Relaxed structures: Pt3Hf on amorphous HfSiO4

The learned potential PET-MAD made the oxide and the electrode by melting and quenching. DFT then relaxed the atoms toward forces of 0.1 eV/Å.

A periodic stack of oxide and electrode (Hf37O76Pt54Si19), relaxed in r2SCAN:
186
Lattice="10.5 0 0 0 10.5 0 0 0 27.364" pbc="T T T"
O 7.295 7.365 0.032
O 1.585 1.158 0.213
O 5.744 9.396 0.301
O 6.946 2.809 0.451
O 2.387 9.059 0.45
O 8.776 9.178 0.838
Hf 5.832 1.166 0.875
Hf 0.083 8.265 0.929
O 9.592 1.574 0.982
O 4.396 6.633 0.978
Si 7.152 8.753 0.96
O 0.635 6.387 1.282
O 3.953 1.144 1.568
O 7.181 0.127 1.805
Hf 2.319 10.449 1.976
O 9.196 4.64 2.132
O 6.247 5.118 2.211
Si 4.723 5.681 2.241
O 0.39 9.836 2.173
O 3.735 4.374 2.345
Hf 7.493 3.608 2.36
O 6.884 8.122 2.45
Hf 9.032 0.343 2.498
Si 10.209 5.83 2.497
O 9.372 7.275 2.657
O 5.851 2.332 2.754
Hf 3.921 2.605 3.096
O 2.027 1.49 3.288
O 2.97 9.263 3.372
O 8.686 2.079 3.535
Si 8.123 7.999 3.478
O 4.482 6.545 3.588
O 0.475 5.568 3.893
O 8.661 9.437 3.907
O 7.607 4.289 4.599
O 7.716 6.992 4.66
Si 2.093 1.515 4.969
O 3.417 2.463 5.03
Si 2.676 9.02 4.951
Si 4.224 6.607 5.171
O 1.376 8.075 5.205
Hf 9.347 2.907 5.301
Si 7.138 5.66 5.329
O 0.66 2.104 5.397
O 2.399 0.019 5.556
O 2.939 5.741 5.624
O 3.966 8.181 5.558
Hf 1.05 6.211 5.678
O 5.583 5.914 5.837
O 10.043 4.626 6.215
O 8.624 2.159 6.888
O 7.76 5.661 6.858
O 10.272 6.762 7.363
Si 9.317 5.393 7.5
Hf 6.295 5.795 8.504
Hf 8.642 1.972 8.836
Pt 5.233 8.407 8.768
Pt 7.892 9.963 8.93
Pt 2.85 6.955 8.966
Pt 1.147 1.741 9.115
Pt 0.136 9.765 9.081
Pt 5.484 0.503 9.224
Pt 4.004 4.607 9.155
Pt 2.849 10.084 9.206
Pt 1.304 4.544 9.334
Hf 0.247 7.162 9.423
Pt 6.332 3.193 9.481
Pt 8.788 4.635 9.526
Pt 7.975 7.402 9.66
Hf 3.623 2.159 10.067
Pt 4.922 6.818 10.892
Pt 10.324 2.652 11.242
Hf 6.273 9.245 11.192
Pt 9.132 9.496 11.233
Pt 2.34 8.308 11.271
Hf 1.07 0.184 11.469
Hf 2.495 5.624 11.495
Pt 10.277 5.432 11.635
Pt 7.82 3.474 11.739
Pt 4.891 4.033 11.742
Pt 3.833 0.008 11.861
Pt 6.102 1.458 11.899
Pt 7.369 6.132 11.882
Pt 2.357 2.978 12.185
Hf 8.593 1.087 12.801
Pt 0.048 7.842 12.824
Pt 7.941 8.598 13.421
Hf 5.321 6.809 13.53
Pt 9.69 3.592 13.713
Pt 2.826 7.538 13.81
Hf 4.204 1.861 13.944
Pt 6.437 4.401 13.949
Pt 5.473 9.684 13.982
Pt 3.653 4.625 14.13
Pt 1.067 5.539 14.067
Hf 8.758 6.083 14.088
Pt 2.59 10.097 14.3
Pt 10.37 10.07 14.286
Pt 1.344 1.956 14.442
Pt 6.814 1.832 14.758
Pt 9.405 1.723 15.599
Hf 0.546 7.719 15.662
Pt 6.515 7.742 15.721
Hf 8.001 9.925 15.799
Pt 8.257 4.14 15.974
Pt 2.779 6.171 16.155
Hf 3.986 8.762 16.211
Pt 3.182 2.544 16.376
Hf 0.79 3.951 16.355
Hf 5.162 4.405 16.433
Pt 5.222 0.633 16.487
Pt 8.727 6.66 16.728
Hf 1.007 0.326 16.805
Hf 7.465 2.084 17.59
Pt 4.898 6.676 17.689
Pt 9.664 9 17.766
Pt 0.568 6.066 17.892
Pt 1.927 8.44 17.867
Pt 3.247 0.288 18.193
Pt 7.08 4.843 18.176
Pt 7.095 9.993 18.2
Pt 2.958 4.537 18.266
Pt 4.956 2.59 18.424
Pt 9.584 3.689 18.401
Pt 1.324 2.291 18.532
Pt 9.472 0.954 18.866
O 6.362 6.167 19.695
O 6.702 8.764 20.203
Si 6.987 7.286 20.738
O 3.071 5.747 20.784
O 8.616 7.194 20.936
Hf 7.525 10.494 20.941
O 6.159 3.682 21.102
Hf 5.009 5.285 21.134
O 5.694 0.541 21.155
O 0.614 6.568 21.153
O 0.124 9.167 21.215
Si 10.031 7.684 21.521
O 8.116 1.85 21.788
Si 1.847 5.771 21.829
O 3.193 10.204 21.92
O 8.674 4.215 22.028
O 6.05 6.77 21.989
Si 7.331 3.288 22.118
Si 4.497 0.634 22.212
O 1.334 4.268 22.233
O 1.393 1.813 22.256
O 4.088 2.181 22.337
Hf 10.055 2.803 22.39
Hf 1.283 10.327 22.393
O 7.893 9.334 22.522
O 4.165 4.741 22.965
O 9.896 7.75 23.214
O 9.928 0.799 23.315
Hf 2.709 3.091 23.343
O 2.193 6.535 23.27
O 6.753 3.214 23.631
O 5.104 0.25 23.716
Si 8.464 8.493 23.748
O 10.172 3.382 24.247
O 1.466 9.388 24.158
O 7.693 7.241 24.343
Hf 3.907 5.627 24.737
Si 9.245 0.59 24.771
O 2.872 1.337 24.763
Hf 1.018 7.322 24.775
O 8.822 9.534 24.932
Si 4.346 0.665 25.068
O 2.76 4.131 25.065
O 8.106 1.542 25.314
O 0 5.779 25.423
O 5.203 7.212 25.532
Hf 6.787 3.016 25.581
Si 9.916 4.291 25.562
O 5.602 4.725 25.644
O 10.492 0.873 25.845
O 8.287 4.507 25.842
O 2.714 7.083 25.803
Hf 6.976 6.285 25.85
O 3.816 9.857 25.886
Hf 1.783 10.187 26.034
O 5.309 1.525 26.093
O 0.439 8.577 26.341
O 0.089 3.417 26.769
Hf 4.174 8.053 27.016
Si 0.147 1.871 27.212

A periodic stack of oxide and electrode (Hf37O76Pt54Si19), relaxed in r2SCAN:
186
Lattice="10.5 0 0 0 10.5 0 0 0 26.5632" pbc="T T T"
Hf 10.044 4.603 0.026
O 8.911 0.916 0.331
O 2.521 10.342 0.276
O 1.786 7.491 0.377
O 5.207 0.605 0.477
O 1.464 4.12 0.468
O 3.842 5.214 0.583
O 3.655 2.501 0.66
O 7.49 8.762 0.946
Si 2.946 3.951 1.004
Hf 5.656 9.253 1.122
Hf 1.149 9.32 1.186
Hf 8.624 7.231 1.356
Si 9.535 1.447 1.717
O 9.784 3.036 1.673
O 9.71 5.512 1.847
O 7.023 6.146 1.899
O 6.136 3.546 1.974
O 0.419 0.645 2.066
Hf 5.013 2.031 2.255
O 4.418 8.284 2.383
O 9.996 8.408 2.483
O 3.163 3.621 2.624
O 6.134 0.284 2.722
Si 6.634 4.874 2.824
O 8.565 1.184 2.976
O 2.305 9.706 3.08
Hf 9.879 4.27 3.447
O 1.223 5.163 3.537
Si 3.5 8.674 3.61
Si 7.423 0.278 3.709
O 7.908 4.396 3.673
O 5.395 5.272 3.832
Si 2.203 3.975 3.908
O 7.93 9.242 3.87
Si 9.485 8.784 4.019
Hf 1.233 0.661 4.115
O 1.127 2.706 4.071
O 4.794 2.093 4.236
O 2.706 7.473 4.38
O 4.384 9.48 4.71
O 10.295 10.022 4.665
O 9.601 7.477 4.915
O 7.164 0.969 5.132
O 3.24 4.226 5.117
Si 4.692 4.972 5.245
O 9.867 4.672 5.46
O 2.422 0.439 5.631
Hf 5.745 1.953 6.006
O 4.345 6.349 6.043
Si 2.916 7.117 5.969
Si 3.628 9.971 6.068
O 5.685 4.111 6.216
Hf 10.087 6.336 6.415
O 1.693 6.242 6.612
O 3.035 8.58 6.697
O 4.721 0.342 6.906
Pt 9.027 3.902 7.52
Pt 9.19 1.172 7.553
Hf 6.582 4.783 8.131
Pt 1.089 2.344 8.198
Pt 8.118 7.118 8.215
Pt 6.853 2.169 8.456
Hf 1.592 4.92 8.652
Pt 0.414 10.124 8.76
Pt 0.419 7.426 8.934
Pt 5.476 8.058 8.895
Pt 7.822 9.733 8.931
Pt 3.785 2.776 8.971
Hf 5.145 0.229 9.064
Pt 4.148 5.627 9.214
Pt 2.991 9.172 9.2
Hf 9.301 2.481 9.819
Pt 9.432 5.279 9.85
Hf 2.085 1.13 10.392
Pt 6.66 6.312 10.566
Pt 6.762 3.68 10.726
Hf 9.011 7.947 10.778
Pt 7.249 1.02 10.993
Pt 9.802 0.129 11.095
Pt 0.867 3.661 11.058
Pt 1.722 6.212 11.076
Pt 1.261 8.832 11.165
Hf 4.032 7.656 11.275
Pt 6.466 8.957 11.327
Hf 3.647 4.141 11.407
Pt 4.754 1.778 11.468
Pt 3.382 10.216 12.312
Hf 8.645 4.83 12.42
Pt 9.778 2.176 12.833
Pt 5.901 5.199 12.883
Pt 1.975 2.289 13.114
Pt 10.347 7.568 13.186
Pt 7.67 7.163 13.261
Pt 8.453 9.736 13.283
Pt 5.87 0.181 13.355
Pt 7.158 2.653 13.366
Pt 0.708 5.007 13.359
Hf 0.666 10.278 13.451
Pt 3.329 5.755 13.571
Pt 5.119 7.791 13.766
Pt 2.433 8.239 13.817
Pt 4.379 3.268 14.051
Hf 3.585 0.693 14.845
Pt 9.391 3.803 14.989
Hf 8.515 1.11 15.194
Hf 2.134 4.042 15.422
Hf 6.769 4.544 15.401
Pt 0.724 1.509 15.529
Hf 8.932 7.978 15.464
Pt 6.583 9.277 15.47
Pt 0.963 6.784 15.595
Pt 5.928 1.838 15.717
Hf 3.644 7.707 16.194
Pt 6.155 6.871 16.653
Pt 2.129 9.874 16.702
Pt 4.528 4.344 16.895
Pt 9.982 9.974 16.908
Pt 9.053 5.642 16.985
Pt 3.008 2.001 17.183
Pt 4.709 10.198 17.154
Pt 8.259 2.837 17.269
Pt 0.475 3.739 17.321
Pt 7.415 0.226 17.556
Pt 2.443 5.817 17.619
Pt 8.221 8.112 17.944
Hf 0.26 7.39 18.197
Hf 5.713 2.413 18.293
Pt 6.758 4.872 18.314
O 0.579 1.141 19.627
O 0.964 8.825 19.563
O 10.461 3.775 20.236
O 10.497 6.481 20.183
O 5.114 2.813 20.333
Si 0.513 10.209 20.351
O 8.135 5.178 20.459
Si 0.781 2.435 20.639
O 2.385 2.75 20.641
Si 9.698 5.131 20.755
O 9.569 9.693 20.938
Hf 6.321 4.485 20.992
Si 3.831 2.381 21.267
O 3.925 0.801 21.545
Hf 0.983 7.83 21.514
O 5.039 5.82 21.552
O 2.981 8.114 21.628
O 1.463 9.973 21.679
O 0.195 1.777 22.008
O 1.759 6.07 22.348
O 9.864 5.222 22.382
O 7.182 0.293 22.645
O 4.065 3.285 22.602
Hf 8.798 9.602 22.723
Hf 3.393 9.876 22.736
O 7.057 4.012 22.758
Hf 3.768 6.652 22.753
O 7.641 7.99 22.768
O 1.37 3.637 23.141
Si 0.753 5.079 23.208
O 10.428 8.209 23.221
O 4.95 8.343 23.195
Hf 0.921 1.821 23.849
Si 6.439 8.008 23.849
O 2.276 0.28 24.109
Si 6.516 0.36 24.11
O 9.63 0.4 24.183
O 4.894 0.48 24.154
Si 3.829 3.658 24.174
O 3.568 5.276 24.31
O 2.522 7.674 24.4
O 6.271 6.524 24.502
Hf 6.796 4.559 24.592
O 0.536 5.542 24.744
O 6.857 9.351 24.747
O 2.759 2.622 24.831
O 7.367 1.499 24.941
O 5.217 3.427 24.972
Hf 0.51 7.669 25.146
Si 8.949 1.359 25.346
O 10.099 2.555 25.256
Hf 3.656 0.995 25.802
O 8.226 4.246 25.825
Hf 3.454 6.839 26.062
O 9.472 6.7 26.202
O 4.764 8.212 26.246
O 10.47 9.217 26.211

A periodic stack of oxide and electrode (Hf37O76Pt54Si19), relaxed in r2SCAN:
186
Lattice="10.5 0 0 0 10.5 0 0 0 26.6904" pbc="T T T"
Hf 7.996 2.123 0.183
Hf 1.228 2.152 0.338
O 3.247 5.359 0.377
Hf 0.106 6.747 0.707
O 9.878 1.97 0.776
Si 2.36 9.388 0.832
O 8.125 10.247 0.783
O 1.511 8.034 1.005
O 5.312 7.251 1.098
O 8.972 7.562 1.226
Si 5.245 8.858 1.264
O 1.442 0.134 1.486
O 3.74 9.285 1.66
O 2.353 2.678 1.946
O 0.265 5.181 1.927
Hf 4.331 5.796 1.892
O 7.607 2.817 2.151
O 4.893 3.718 2.194
Hf 8.332 8.943 2.526
O 6.222 9.277 2.477
Si 3.686 2.629 2.782
O 4.551 1.296 2.916
Si 6.417 3.661 2.878
O 6.574 5.306 2.938
O 10.174 9.358 3.02
Si 0.726 0.057 3.063
O 3.214 6.423 3.351
O 10.424 1.382 3.51
Si 0.067 5.107 3.526
O 7.751 0.271 3.903
O 8.975 4.936 3.86
O 7.914 7.458 3.852
O 1.971 10.217 4.017
Hf 5.646 0.153 4.087
Hf 8.618 2.021 4.066
Si 7.655 5.919 4.114
O 0.669 6.484 4.147
O 3.422 3.336 4.207
O 6.552 3.027 4.343
O 0.809 3.888 4.314
O 4.377 9.23 4.526
Si 2.225 6.598 4.638
Si 2.904 9.471 5.129
Si 2.201 3.784 5.188
O 2.311 7.979 5.441
O 7.067 5.478 5.545
O 2.508 5.336 5.641
O 5.374 0.956 5.819
O 8.476 2.529 5.926
O 2.265 2.751 6.393
Hf 6.93 3.708 6.46
O 2.918 10.375 6.454
Hf 3.894 1.651 6.936
O 5.132 3.268 7.079
Pt 0.08 7.213 7.4
Pt 7.921 9.282 7.482
Pt 7.908 6.787 8.237
Pt 2.068 5.292 8.523
Pt 3.855 9.274 8.522
Pt 7.607 4.244 9.097
Hf 10.033 5.339 9.112
Pt 9.716 2.646 9.191
Pt 5.607 0.887 9.275
Hf 9.618 8.609 9.409
Pt 8.216 0.424 9.521
Pt 4.046 3.739 9.49
Pt 5.664 6.071 9.539
Pt 1.754 7.805 9.544
Hf 6.227 8.706 9.473
Pt 2.989 1.124 9.551
Pt 0.497 0.445 9.667
Hf 1.508 3.191 10.395
Hf 3.186 5.958 10.912
Pt 7.157 2.332 11.009
Hf 3.357 9.328 11.081
Hf 7.627 6.135 11.378
Pt 10.196 6.699 11.406
Pt 9.372 3.962 11.543
Hf 4.467 2.076 11.625
Pt 8.179 8.844 11.643
Pt 5.55 4.509 11.726
Pt 0.687 9.167 11.795
Pt 5.862 10.322 11.781
Hf 9.523 0.986 11.951
Pt 5.307 7.522 12.042
Pt 2.043 1.029 12.325
Pt 1.396 4.89 12.48
Hf 7.135 3.078 13.569
Pt 3.597 3.916 13.636
Pt 0.372 2.702 13.722
Pt 3.884 9.438 13.713
Pt 3.363 6.661 13.781
Pt 7.74 7.3 13.912
Hf 0.945 7.459 13.893
Pt 9.133 4.914 14.002
Pt 9.669 9.377 14.058
Pt 6.821 9.905 14.119
Pt 5.723 5.537 14.212
Pt 4.479 1.432 14.255
Pt 8.726 1.334 14.578
Hf 1.506 0.203 14.959
Pt 1.158 5.129 15.238
Hf 5.502 8.031 15.528
Pt 2.344 2.678 15.714
Pt 5.594 3.346 15.848
Pt 9.717 6.977 15.855
Pt 2.755 8.414 15.904
Hf 7.491 5.342 16.15
Hf 6.466 0.897 16.319
Hf 10.004 3.154 16.345
Hf 3.594 5.174 16.409
Pt 8.061 9.051 16.475
Pt 3.652 0.473 16.939
Pt 0.245 9.237 16.94
Pt 9.037 0.875 17.34
Pt 1.163 1.149 17.592
Pt 1.373 6.716 17.606
Pt 7.585 3.074 17.696
Pt 5.661 9.438 17.747
Pt 1.487 4.006 17.919
Pt 6.999 7.082 17.921
Pt 3.901 2.905 17.976
Pt 9.438 5.206 17.962
Pt 4.228 7.134 17.989
Pt 5.663 4.816 18.206
Hf 2.358 9.176 18.535
O 1.501 4.817 19.898
Si 1.034 6.485 20.032
O 1.035 8.299 20.07
O 9.952 6.306 20.449
O 6.26 9.526 20.376
O 3.347 10.301 20.439
O 8.98 9.325 20.468
O 0.786 0.105 20.926
O 2.284 2.324 21.005
Si 0.003 9.174 21.037
Si 4.74 9.506 21.045
O 9.718 3.481 21.135
O 4.311 7.968 21.119
Si 7.586 8.858 21.147
Si 2.229 0.765 21.286
O 6.987 4.598 21.29
O 7.533 7.285 21.534
O 1.86 6.48 21.6
Hf 8.76 5.28 21.703
Hf 1.88 4.194 21.776
O 3.828 4.82 21.903
O 8.207 1.286 22.152
Si 9.244 2.479 22.31
O 5.723 2.235 22.433
O 10.412 8.48 22.49
O 4.885 10.256 22.458
Hf 5.58 4.137 22.556
Hf 3.903 6.865 22.75
O 7.367 9.374 22.705
O 2.369 0.579 22.96
O 0.312 5.079 22.997
O 0.056 1.861 23.052
Hf 6.613 0.75 23.244
O 8.595 3.583 23.366
O 5.69 6.02 23.391
O 2.506 8.342 23.412
Hf 0.902 7.059 23.474
O 2.222 3.13 23.647
O 8.547 6.135 23.686
Hf 7.051 7.521 23.669
Si 1.448 1.708 23.818
O 5.018 8.245 24.038
O 2.632 5.926 24.11
Hf 3.718 9.735 24.267
O 4.872 0.963 24.692
O 4.81 3.711 24.661
Hf 9.642 4.662 24.78
O 7.539 0.67 25.192
O 1.219 1.15 25.278
O 7.717 8.482 25.297
Hf 2.864 4.392 25.354
O 0.072 6.512 25.382
Si 4.807 2.328 25.599
O 0.903 3.91 25.875
O 2.783 9.621 26
O 8.438 3.859 26.078
Si 7.332 9.797 26.127
O 3.312 2.514 26.218
O 5.754 9.586 26.588
O 5.977 2.352 26.677

A periodic stack of oxide and electrode (Hf37O76Pt54Si19), relaxed in r2SCAN:
186
Lattice="10.5 0 0 0 10.5 0 0 0 26.7709" pbc="T T T"
O 9.666 2.183 0.174
O 4.201 3.271 0.332
Si 0.688 1.811 0.545
O 0.835 0.196 0.698
O 6.967 2.392 0.711
O 10.102 6.76 0.725
Hf 5.205 1.496 0.844
O 3.772 10.192 0.766
O 2.095 4.793 1.011
Si 8.471 2.73 1.12
O 8.671 4.304 1.301
O 7.228 7.305 1.444
Hf 1.378 6.551 1.516
O 9.701 9.072 1.728
O 4.337 5.525 1.913
O 1.131 2.41 2.015
O 1.911 8.707 1.978
Si 0.578 9.79 2.025
O 6.398 0.256 2.173
Hf 8.754 5.997 2.25
Si 3.471 9.392 2.172
Hf 3.074 3.488 2.323
O 4.646 8.333 2.288
O 4.051 1.853 2.42
O 8.76 1.819 2.541
O 0.133 5.886 3.033
Si 7.421 1.016 3.18
O 0.66 0.066 3.412
Hf 6.319 8.335 3.388
Si 4.232 5.805 3.528
O 2.638 6.34 3.627
O 3.314 10.142 3.615
O 7.997 4.944 3.818
O 8.333 7.564 3.823
Hf 0.385 2.079 3.999
O 1.797 3.656 4.031
O 4.178 4.226 3.993
O 7.983 10.231 4.043
O 5.448 6.688 4.104
O 6.847 2.121 4.183
Hf 1.081 5.529 4.823
O 5.541 9.493 4.782
O 0.408 8.048 4.942
O 10.072 3.792 4.962
Si 4.236 10.409 4.96
Si 9.327 7.666 5.11
O 1.816 1.481 5.245
Si 8.679 4.625 5.212
O 4.553 1.473 5.325
O 9.92 0.643 5.482
Si 8.48 10.396 5.613
Hf 3.162 3.09 5.724
O 9.465 6.092 5.685
Hf 1.211 9.961 5.713
Hf 6.38 2.371 6.1
O 2.45 4.995 6.113
O 8.677 8.82 6.084
O 3.264 9.879 6.185
O 7.773 3.906 6.335
O 7.474 0.726 6.505
O 4.99 3.887 6.471
Pt 0.44 3.311 8.143
Pt 1.346 8.246 8.069
Pt 0.88 0.452 8.175
Pt 2.135 5.603 8.178
Hf 4.709 4.606 8.297
Pt 2.916 2.437 8.367
Hf 3.507 10.131 8.405
Pt 5.487 1.489 8.619
Pt 8.305 4.09 8.653
Pt 4.08 7.511 8.738
Pt 8.989 8.195 8.657
Pt 6.285 9.287 8.726
Pt 6.557 6.394 8.985
Hf 10.186 5.901 9.291
Hf 9.813 2.064 10.108
Hf 0.32 9.305 10.312
Pt 8.261 10.356 10.273
Pt 4.534 3.19 10.489
Pt 1.78 4.109 10.526
Pt 1.873 6.877 10.549
Pt 1.898 1.2 10.751
Pt 7.073 2.254 11.033
Pt 8.29 7.293 11.044
Hf 5.525 8.282 10.972
Pt 5.107 0.425 11.056
Pt 2.995 9.264 11.091
Pt 9.043 4.406 11.183
Hf 6.467 5.006 11.245
Pt 9.857 0.337 12.495
Pt 0.674 2.77 12.576
Pt 3.879 4.513 12.579
Hf 1.171 5.482 12.762
Pt 1.082 8.289 12.787
Pt 3.717 7.197 12.884
Pt 7.183 0.003 13.036
Pt 6.487 7.082 13.14
Hf 5.08 2.035 13.291
Hf 8.506 2.674 13.298
Hf 1.985 0.41 13.421
Hf 8.94 8.411 13.355
Pt 8.84 5.629 13.506
Pt 4.455 9.806 13.527
Pt 6.31 4.449 13.994
Pt 2.718 2.837 14.445
Pt 0.239 4.053 14.939
Pt 10.256 1.421 15.022
Pt 2.834 5.583 14.989
Pt 0.333 6.762 15.141
Pt 0.37 9.393 15.132
Pt 6.864 2.165 15.354
Hf 2.959 8.355 15.381
Pt 5.282 6.952 15.474
Hf 6.357 9.597 15.476
Pt 8.14 7.335 15.647
Pt 4.061 0.891 15.76
Hf 8.318 4.589 16.05
Hf 4.723 3.814 16.199
Hf 1.657 2.354 16.948
Pt 9.521 10.221 17.241
Pt 9.419 2.49 17.304
Pt 1.92 10.099 17.29
Pt 0.135 5.152 17.525
Pt 6.971 0.757 17.558
Pt 4.636 9.511 17.561
Pt 2.787 4.771 17.741
Hf 0.184 7.791 17.698
Pt 2.936 7.455 17.8
Pt 7.27 8.613 17.758
Pt 6.802 3.5 17.889
Pt 5.322 5.831 17.861
Pt 4.083 2.106 18.098
Pt 8.036 6.032 18.119
O 0.259 7.97 19.885
O 6.95 0.936 20.414
O 4.918 2.626 20.39
O 8.52 9.369 20.439
Si 9.967 9.022 20.957
Si 6.338 2.279 21.108
O 0.763 5.519 21.198
Si 0.885 7.078 21.225
Si 7.33 10.122 21.264
O 1.964 2.882 21.388
O 7.469 3.406 21.35
O 6.092 9.078 21.383
O 0.406 10.149 21.543
O 2.12 7.888 21.791
O 3.374 0.296 22.048
Hf 3.686 2.241 22.019
O 10.021 7.739 22.085
O 3.531 4.768 22.373
Hf 1.51 4.306 22.632
O 4.904 7.073 22.639
O 5.811 1.97 22.666
Hf 1.971 9.732 22.739
O 7.864 10.481 22.739
Si 5.999 8.251 22.777
O 7.442 7.63 23.121
Si 4.567 5.614 23.245
Hf 7.524 3.806 23.305
O 8.961 5.118 23.588
O 5.882 4.82 23.66
O 3.026 2.71 23.926
O 0.522 3.068 23.87
Hf 9.127 7.016 23.879
O 5.547 9.332 23.943
O 1.247 6.165 24.006
O 1.528 0.509 24.225
O 2.803 8.5 24.448
Hf 7.024 0.592 24.451
Si 1.633 2.095 24.531
O 7.763 2.371 24.58
O 3.753 5.955 24.692
Si 2.36 6.947 24.845
O 10.245 8.29 25.018
Hf 4.333 9.409 25.602
O 5.273 0.683 25.686
O 7.937 7.189 25.758
O 8.027 10.073 25.816
O 1.678 2.284 26.159
O 5.431 8.047 26.373
O 5.978 5.533 26.537
O 2.461 6.947 26.485
Hf 9.167 8.655 26.56
Hf 4.045 5.168 26.729
Si 6.612 6.982 26.701

A periodic stack of oxide and electrode (Hf37O76Pt54Si19), relaxed in r2SCAN:
186
Lattice="10.5 0 0 0 10.5 0 0 0 27.3209" pbc="T T T"
O 4.003 0.928 0.113
O 1.951 9.733 0.127
Hf 8.626 6.218 0.21
O 10.413 2.92 0.314
O 4.744 8.459 0.301
O 7.287 4.873 0.825
Si 6.018 3.878 0.956
O 4.605 4.779 1.006
O 9.821 10.476 1.077
Hf 1.176 6.777 1.403
O 3.241 6.747 1.532
Si 2.053 9.901 1.742
O 10.018 5.667 1.846
Hf 10.276 1.806 1.86
O 8.11 7.51 1.858
Si 4.931 8.92 1.906
O 1.987 4.651 2.111
Si 3.498 5.253 2.146
Hf 8.144 9.605 2.074
O 6.208 9.888 2.101
O 6.167 3.052 2.325
O 1.052 8.697 2.275
O 3.54 9.64 2.31
O 1.58 0.856 2.38
O 8.367 1.544 2.587
O 5.22 7.619 2.81
Si 7.417 2.693 3.326
Hf 8.092 6.114 3.449
O 8.273 4.097 3.483
O 1.438 6.652 3.535
O 0.352 2.758 3.553
O 4.176 5.145 3.595
Hf 0.537 4.828 3.726
O 9.156 9.139 3.712
Hf 0.307 8.248 4.305
Hf 1.885 1.574 4.491
O 9.721 6.34 4.494
O 1.661 10 4.625
O 6.814 2.111 4.687
Hf 5.03 7.298 4.739
O 6.824 6.534 4.809
O 2.078 4.097 4.884
O 3.701 1.661 4.958
Si 3.516 4.834 5.134
O 4.805 9.162 5.174
O 3.527 6.351 5.67
O 4.661 3.964 5.801
Hf 5.42 2.142 6.075
O 0.459 8.666 6.275
Si 1.497 9.902 6.298
O 0.998 1.016 6.412
Si 4.544 9.515 6.745
O 2.917 9.614 6.978
O 5.213 0.431 7.074
Pt 9.903 4.516 7.5
O 5.154 8.189 7.492
Pt 7.145 4.643 7.624
Hf 10.375 2.047 7.994
Pt 2.021 3.866 8.162
Pt 7.563 2.078 8.344
Pt 4.673 4.045 8.425
Pt 9.053 10.14 8.518
Pt 8.432 6.716 8.725
Hf 5.677 6.769 8.769
Pt 2.963 6.144 9.2
Pt 0.225 7.962 9.346
Pt 0.972 0.06 9.611
Hf 8.359 4.245 9.849
Pt 0.486 5.167 9.933
Pt 2.921 8.879 9.994
Pt 7.03 0.129 10.222
Pt 3.686 1.054 10.201
Pt 9.319 1.734 10.52
Pt 1.425 2.594 10.557
Pt 5.963 2.689 10.809
Hf 3.681 4.069 10.84
Pt 6.982 7.905 10.823
Hf 9.325 9.387 11.136
Pt 4.343 6.969 11.324
Pt 6.525 5.337 11.402
Pt 9.222 6.405 11.633
Hf 1.491 7.162 11.557
Hf 5.095 9.612 11.574
Hf 2.174 0.189 12.176
Hf 0.302 4.181 12.429
Pt 8.25 3.354 12.496
Pt 7.736 0.662 12.834
Pt 5.067 1.332 13.017
Pt 10.451 1.383 13.09
Pt 2.639 5.364 13.221
Pt 5.075 4.116 13.282
Pt 0.396 8.989 13.385
Pt 2.474 2.574 13.451
Pt 5.702 7.73 13.511
Pt 3.016 8.28 13.494
Pt 8.302 8.378 13.471
Hf 7.708 5.536 13.99
Pt 10.416 6.385 14.112
Pt 3.494 0.235 14.802
Pt 6.958 2.602 14.777
Pt 10.039 3.574 14.94
Hf 6.33 10.29 15.111
Pt 8.995 0.586 15.206
Pt 4.408 5.662 15.315
Hf 1.144 1.275 15.574
Hf 4.309 2.843 15.582
Pt 7.035 7.452 15.833
Pt 1.746 8.941 15.831
Hf 1.815 6.039 15.939
Pt 4.458 8.292 15.903
Hf 9.604 8.405 15.994
Pt 8.827 5.438 16.501
Pt 6.305 4.354 16.928
Hf 8.447 2.658 16.963
Pt 5.788 1.611 17.36
Pt 0.689 4.185 17.47
Hf 3.546 10.291 17.526
Pt 6.241 9.495 17.704
Pt 2.802 2.271 17.806
Pt 8.728 10.397 17.795
Pt 3.583 4.778 17.9
Pt 0.258 1.604 18.028
Hf 5.549 6.659 18.021
Pt 0.292 6.822 17.977
Pt 2.885 7.523 18.029
Pt 8.151 7.637 18.23
Pt 0.844 9.465 18.223
O 5.722 6.197 20.003
O 10.319 9.568 20.36
Hf 4.105 5 20.535
O 8.404 7.572 20.563
O 2.421 1.305 20.819
Hf 0.523 0.857 20.945
O 0.441 7.129 21.139
Si 9.792 8.242 21.109
O 4.29 3.17 21.159
O 8.173 4.506 21.225
O 9.741 2.307 21.252
O 2.583 5.75 21.415
Hf 7.196 6.16 21.437
Si 3.589 1.856 21.794
Si 9.419 3.732 21.916
O 0.264 4.607 21.885
Si 1.12 5.966 22.024
O 4.672 0.694 22.119
O 5.427 5.683 22.463
O 9.49 8.723 22.633
O 0.686 0.314 22.845
O 6.871 9.201 22.771
O 2.9 2.224 23.225
O 7.825 6.803 23.243
Si 8.111 8.377 23.364
Hf 5.872 0.216 23.549
O 7.264 1.551 23.527
O 8.964 3.568 23.507
O 1.145 6.396 23.588
O 3.601 4.582 23.84
Si 5.144 5.077 23.955
O 6.279 3.913 24.145
Si 7.585 2.963 24.225
Si 2.759 3.321 24.386
Si 0.996 10.465 24.363
O 1.207 3.584 24.665
O 2.55 0.019 24.756
O 0.523 8.945 24.928
O 8.325 8.895 24.944
O 5.005 1.077 25.181
O 5.091 5.952 25.326
O 5.722 9.219 25.325
O 0.02 0.795 25.444
Hf 1.021 6.998 25.406
O 2.971 7.902 25.617
O 8.192 2.828 25.709
Hf 10.088 3.43 25.765
O 3.411 3.006 25.851
O 9.843 5.427 26.046
Si 7.069 8.698 26.052
Hf 3.723 9.868 26.184
Si 4.568 2.036 26.415
O 7.212 7.181 26.534
Hf 9.873 9.692 26.539
Hf 3.974 6.672 26.783
O 1.995 5.993 26.875
O 5.782 2.907 27.026
O 10.317 7.712 27.178
O 7.851 9.612 27.184
